Trigonal OsCuO3 from first principles

OsCuO3 was derived from FeCuO3 (R-3; itself a constructed crystal) by replacing Fe by Os.

How was it computed?
The geometry is from PBEsol (our DFT code, 420 eV cutoff) under symmetry constraints. Values from the machine-learned potential PET-OMat-S and optPBE-vdW (VASP) follow a separate relaxation.

Computing times, on virtual CPUs of a shared AMD EPYC server
Method | k-points | One run
PBEsol (our DFT code) | 8×8×8 | 41 s on 1 CPU
optPBE-vdW (VASP) | 8×8×8 | not given
r2SCAN (GPAW) | 8×8×8 | not given
HSE06 (our DFT code) | 5×5×5 | 48 s on 2 CPUs
HISS (our DFT code) | 5×5×5 | 54 s on 2 CPUs
HSE06 (VASP) | 5×5×5 | not given
PET-OMat-S | n/a | under 1 s on 1 CPU
PBEsol+DMFT (w2dynamics) | 8×8×8 | not given
One run is the wall time to compute the 10-atom cell from scratch, at fixed geometry with those k-points, plus any analysis of its bands, orbitals and charges, which differs between methods. DMFT's k-points and times are for primitive cells, which can have fewer atoms, and one run covers its bands and all the iterations of its loop.

A machine-learned potential finds that this structure, once disturbed, distorts and gains at least 76 meV per atom. optPBE-vdW is a nonlocal van der Waals functional whose exchange was fitted to molecular dimers. The density of states is a broadened average over interpolated bands, and can be 20% or more from the value at the Fermi level itself. A review of the runs doubts the band gap and density of states from r2SCAN (GPAW), HSE06 (our DFT code), HISS (our DFT code) and HSE06 (VASP), as a missing or small moment may come from starting with too little spin, or none.

Where are the atoms?
data_OsCuO3
_symmetry_space_group_name_H-M 'R-3'
_symmetry_Int_Tables_number 148
_cell_length_a 4.831
_cell_length_b 4.831
_cell_length_c 15.303
_cell_angle_alpha 90
_cell_angle_beta 90
_cell_angle_gamma 120
loop_
_atom_site_label
_atom_site_fract_x
_atom_site_fract_y
_atom_site_fract_z
O1 0.3533 0.0127 0.0794
Os1 0 0 0.3394
Cu1 0 0 0.146

What does the calculation predict?
Method | Formation energy (eV/atom) | Volume per atom (Å³) | Density of states at E_F (states/eV per atom) | Highest phonon at Γ (cm⁻¹)
PBEsol | −0.727 | 10.31 | 0.79 | 631
PET-OMat-S | n/a | 10.93 | n/a | 554
optPBE-vdW | −0.844 | 11.15 | 0.75 | n/a

It has no band gap in PBEsol, and the states at the Fermi level are mainly Os d, O p and Cu d. Dynamical mean-field theory (PBEsol+DMFT in w2dynamics; U = 9.4 eV and J = 0.98 eV on Cu d; a static U of 8 eV on O p) describes the paramagnet at 600 K. Such results depend on U and J, and some true Mott insulators stay metals. The paramagnet is a semimetal, or has a gap too narrow to survive at this temperature. It has unscreened d moments of up to 0.8 μB.

What is known of its stability?
At 0 K, PBEsol finds it unstable, with imaginary vibration at the zone centre (down to 178i cm⁻¹).